Relaxed crystal structures

Y3MnC4 (Immm), relaxed in r2SCAN:
{"group": "Immm", "cell": {"a": 3.75, "b": 4.623, "c": 12.953}, "sites": [["Mn", "2a", 0, 0, 0], ["Y", "2c", 0.5, 0.5, 0], ["Y", "4j", 0.5, 0, 0.1868], ["C", "8l", 0, 0.3426, 0.1238]]}

LiY2CoC2 (P42/mnm), relaxed in r2SCAN:
{"group": "P4_2/mnm", "cell": {"a": 5.35, "c": 6.718}, "sites": [["Y", "4d", 0, 0.5, 0.25], ["Co", "2a", 0, 0, 0], ["Li", "2b", 0, 0, 0.5], ["C", "4f", 0.2397, 0.2397, 0]]}

CaCoCH (P42/mmc), relaxed in r2SCAN:
{"group": "P4_2/mmc", "cell": {"a": 3.623, "c": 7.083}, "sites": [["Ca", "2f", 0.5, 0.5, 0.25], ["Co", "2a", 0, 0, 0], ["C", "2c", 0, 0.5, 0], ["H", "2e", 0, 0, 0.25]]}

Fe3C4H6S3 (C2/m), relaxed in r2SCAN:
{"group": "C2/m", "cell": {"a": 16.556, "b": 5.153, "c": 10.826, "beta": 97.81}, "sites": [["Fe", "4g", 0, 0.2498, 0], ["Fe", "8j", 0.1669, 0.2499, 0.0008], ["S", "4i", 0.094, 0, 0.1209], ["S", "4i", 0.2389, 0, 0.8793], ["S", "4i", 0.427, 0, 0.1196], ["C", "4i", 0.0404, 0, 0.4729], ["C", "4i", 0.5405, 0, 0.473], ["C", "8j", 0.0888, 0.2499, 0.5098], ["H", "4i", 0.0251, 0, 0.3706], ["H", "4i", 0.5254, 0, 0.3707], ["H", "8j", 0.107, 0.2495, 0.6113], ["H", "8j", 0.1454, 0.2498, 0.4678]]}

Fe3C4H6S3 (C2/m), relaxed in PBEsol:
{"group": "C2/m", "cell": {"a": 15.026, "b": 5.041, "c": 10.658, "beta": 98.67}, "sites": [["Fe", "4g", 0, 0.2499, 0], ["Fe", "8j", 0.1667, 0.25, 0.0001], ["S", "4i", 0.0955, 0, 0.114], ["S", "4i", 0.2377, 0, 0.886], ["S", "4i", 0.4288, 0, 0.1137], ["C", "4i", 0.0468, 0, 0.4801], ["C", "4i", 0.5469, 0, 0.4801], ["C", "8j", 0.0982, 0.25, 0.5253], ["H", "4i", 0.0368, 0, 0.3744], ["H", "4i", 0.5366, 0, 0.3744], ["H", "8j", 0.1114, 0.25, 0.6307], ["H", "8j", 0.165, 0.2499, 0.4935]]}

Co6C9H14Se6 (Cm), relaxed in r2SCAN:
{"group": "Cm", "cell": {"a": 15.972, "b": 5.157, "c": 11.277, "beta": 96.7}, "sites": [["Co", "4b", 0, 0.2512, 0], ["Co", "4b", 0.1713, 0.2483, 0.0053], ["Co", "4b", 0.3353, 0.2491, 0.0016], ["Se", "2a", 0.095, 0, 0.1324], ["Se", "2a", 0.2413, 0, 0.8695], ["Se", "2a", 0.4289, 0, 0.1339], ["Se", "2a", 0.5764, 0, 0.8736], ["Se", "2a", 0.7656, 0, 0.1358], ["Se", "2a", 0.906, 0, 0.8689], ["C", "4b", 0.0231, 0.2505, 0.4722], ["C", "4b", 0.9474, 0.251, 0.544], ["C", "2a", 0.0745, 0, 0.4972], ["C", "2a", 0.5771, 0, 0.4936], ["C", "2a", 0.8956, 0, 0.5199], ["C", "2a", 0.395, 0, 0.5201], ["C", "2a", 0.6497, 0, 0.4165], ["H", "4b", -0.002, 0.2491, 0.3769], ["H", "4b", 0.9727, 0.2512, 0.6392], ["H", "2a", 0.1023, 0, 0.5912], ["H", "2a", 0.6039, 0, 0.5881], ["H", "2a", 0.8676, 0, 0.4262], ["H", "2a", 0.3668, 0, 0.4264], ["H", "2a", 0.1268, 0, 0.4436], ["H", "2a", 0.8428, 0, 0.5738], ["H", "2a", 0.3424, 0, 0.5745], ["H", "2a", 0.6249, 0, 0.3218], ["H", "4b", 0.6902, 0.1692, 0.4329]]}

Fe4PS3 (P4mm), relaxed in r2SCAN:
{"group": "P4mm", "cell": {"a": 5.344, "c": 5.406}, "sites": [["Fe", "4d", 0.248, 0.248, 0], ["P", "1a", 0, 0, 0.2408], ["S", "1b", 0.5, 0.5, 0.2369], ["S", "2c", 0.5, 0, 0.7597]]}

V8BC13H13Se16 (P3), relaxed in r2SCAN:
{"group": "P3", "cell": {"a": 6.79, "c": 18.229}, "sites": [["V", "1a", 0, 0, 0.1777], ["V", "3d", 0.4908, -0.0183, 0.1752], ["V", "1a", 0, 0, 0.822], ["V", "3d", 0.5098, 0.0195, 0.8245], ["Se", "1b", "1/3", "2/3", 0.2647], ["Se", "3d", 0.8321, 0.1676, 0.2588], ["Se", "1c", "2/3", "1/3", 0.0961], ["Se", "3d", 0.1659, 0.834, 0.09], ["Se", "1b", "1/3", "2/3", 0.9032], ["Se", "3d", 0.834, 0.166, 0.9098], ["Se", "1c", "2/3", "1/3", 0.7345], ["Se", "3d", 0.1679, 0.8323, 0.7411], ["C", "1b", "1/3", "2/3", 0.5112], ["C", "3d", 0.1915, 0.2364, 0.5125], ["C", "3d", 0.4673, 0.0833, 0.5149], ["C", "3d", 0.8087, 0.7642, 0.4876], ["C", "3d", 0.5244, 0.9036, 0.4871], ["B", "1c", "2/3", "1/3", 0.5098], ["H", "1b", "1/3", "2/3", 0.5718], ["H", "3d", 0.1913, 0.237, 0.573], ["H", "3d", 0.4516, 0.0626, 0.5755], ["H", "3d", 0.8068, 0.7619, 0.4272], ["H", "3d", 0.5261, 0.908, 0.4267]]}

Ca3Fe2B4C4P2 (Ccce), relaxed in r2SCAN:
{"group": "Ccce", "origin": 1, "cell": {"a": 5.372, "b": 26.213, "c": 5.312}, "sites": [["Ca", "4a", 0, 0, 0], ["Ca", "8f", 0, 0.1418, 0], ["Fe", "8h", 0.25, 0.25, 0.2498], ["P", "8f", 0, 0.2989, 0], ["B", "16i", 0.3609, 0.0707, 0.8618], ["C", "16i", 0.1585, 0.0706, 0.6614]]}

Ca3Fe2B4C4As2 (C2), relaxed in r2SCAN:
{"group": "C2", "cell": {"a": 5.352, "b": 27.475, "c": 5.351, "beta": 90.01}, "sites": [["Ca", "2a", 0, 0, 0], ["Ca", "2a", 0, 0.1349, 0], ["Ca", "2a", 0, 0.2704, 0], ["Ca", "2b", 0, 0.4992, 0.5], ["Ca", "2b", 0, 0.6348, 0.5], ["Ca", "2b", 0, 0.7704, 0.5], ["Fe", "4c", 0.2363, 0.8859, 0.7633], ["Fe", "4c", 0.2366, 0.8858, 0.2362], ["B", "4c", 0.1388, 0.067, 0.3614], ["B", "4c", 0.1388, 0.2019, 0.6388], ["B", "4c", 0.1386, 0.567, 0.1387], ["B", "4c", 0.1386, 0.7016, 0.8614], ["C", "4c", 0.1598, 0.0669, 0.6599], ["C", "4c", 0.1598, 0.202, 0.3402], ["C", "4c", 0.1599, 0.5669, 0.8401], ["C", "4c", 0.1598, 0.701, 0.1599], ["As", "2a", 0, 0.4413, 0], ["As", "2a", 0, 0.8222, 0], ["As", "2b", 0, 0.3329, 0.5], ["As", "2b", 0, 0.9413, 0.5]]}

Ca3Fe2B4C4AsP (Aea2), relaxed in r2SCAN:
{"group": "Aea2", "cell": {"a": 5.324, "b": 5.387, "c": 26.685}, "sites": [["Ca", "4a", 0, 0, 0], ["Ca", "4a", 0, 0, 0.1392], ["Ca", "4a", 0, 0, 0.8608], ["Fe", "8b", 0.2504, 0.25, 0.2462], ["As", "4a", 0, 0, 0.302], ["P", "4a", 0, 0, 0.6974], ["B", "8b", 0.3618, 0.8608, 0.0692], ["C", "8b", 0.1614, 0.6584, 0.0691], ["B", "8b", 0.6382, 0.8608, 0.9305], ["C", "8b", 0.8387, 0.6585, 0.9305]]}

Ba3Fe2B4C4AsP (Aea2), relaxed in r2SCAN:
{"group": "Aea2", "cell": {"a": 5.486, "b": 5.417, "c": 31.285}, "sites": [["Ba", "4a", 0, 0, 0], ["Ba", "4a", 0, 0, 0.1432], ["Ba", "4a", 0, 0, 0.8569], ["Fe", "8b", 0.2501, 0.2501, 0.2468], ["As", "4a", 0, 0, 0.2935], ["P", "4a", 0, 0, 0.7058], ["B", "8b", 0.3595, 0.8601, 0.072], ["C", "8b", 0.1566, 0.6587, 0.072], ["B", "8b", 0.6405, 0.8601, 0.9277], ["C", "8b", 0.8433, 0.6587, 0.9276]]}

Sr3Fe2B4C4AsP (Aea2), relaxed in r2SCAN:
{"group": "Aea2", "cell": {"a": 5.383, "b": 5.445, "c": 28.757}, "sites": [["Sr", "4a", 0, 0, 0], ["Sr", "4a", 0, 0, 0.1415], ["Sr", "4a", 0, 0, 0.8585], ["Fe", "8b", 0.2501, 0.25, 0.2466], ["As", "4a", 0, 0, 0.2979], ["P", "4a", 0, 0, 0.7015], ["B", "8b", 0.3607, 0.8601, 0.0707], ["C", "8b", 0.1596, 0.6575, 0.0706], ["B", "8b", 0.6393, 0.8601, 0.929], ["C", "8b", 0.8404, 0.6575, 0.929]]}

Sr3Fe2B4C4AsP (Aea2), relaxed in PBEsol:
{"group": "Aea2", "cell": {"a": 5.371, "b": 5.382, "c": 27.624}, "sites": [["Sr", "4a", 0, 0, 0], ["Sr", "4a", 0, 0, 0.1442], ["Sr", "4a", 0, 0, 0.8558], ["Fe", "8b", 0.2501, 0.25, 0.2463], ["As", "4a", 0, 0, 0.2936], ["P", "4a", 0, 0, 0.7074], ["B", "8b", 0.3608, 0.8608, 0.0724], ["C", "8b", 0.1592, 0.6588, 0.0723], ["B", "8b", 0.6391, 0.8608, 0.9274], ["C", "8b", 0.8408, 0.6588, 0.9274]]}

Ca3Fe2B4C4AsP (Aea2), relaxed in PBEsol:
{"group": "Aea2", "cell": {"a": 5.338, "b": 5.325, "c": 25.475}, "sites": [["Ca", "4a", 0, 0, 0], ["Ca", "4a", 0, 0, 0.1423], ["Ca", "4a", 0, 0, 0.8574], ["Fe", "8b", 0.25, 0.25, 0.2458], ["As", "4a", 0, 0, 0.2979], ["P", "4a", 0, 0, 0.7031], ["B", "8b", 0.3616, 0.8618, 0.0713], ["C", "8b", 0.16, 0.6606, 0.0712], ["B", "8b", 0.6384, 0.8618, 0.9285], ["C", "8b", 0.84, 0.6606, 0.9286]]}

Sr3Fe2B4C4AsP (Pcca), relaxed in r2SCAN:
{"group": "Pcca", "cell": {"a": 5.443, "b": 28.749, "c": 5.383}, "sites": [["Sr", "4c", 0, 0.1125, 0.25], ["Sr", "4c", 0, 0.2541, 0.25], ["Sr", "4c", 0, 0.3957, 0.25], ["Fe", "4d", 0.25, 0, -0.0001], ["Fe", "4e", 0.25, 0.5, 0.0002], ["As", "4c", 0, 0.9483, 0.25], ["P", "4c", 0, 0.5444, 0.25], ["B", "8f", 0.3601, 0.1831, 0.1107], ["C", "8f", 0.1576, 0.1831, 0.9096], ["B", "8f", 0.6399, 0.3248, 0.1107], ["C", "8f", 0.8425, 0.3248, 0.9096]]}
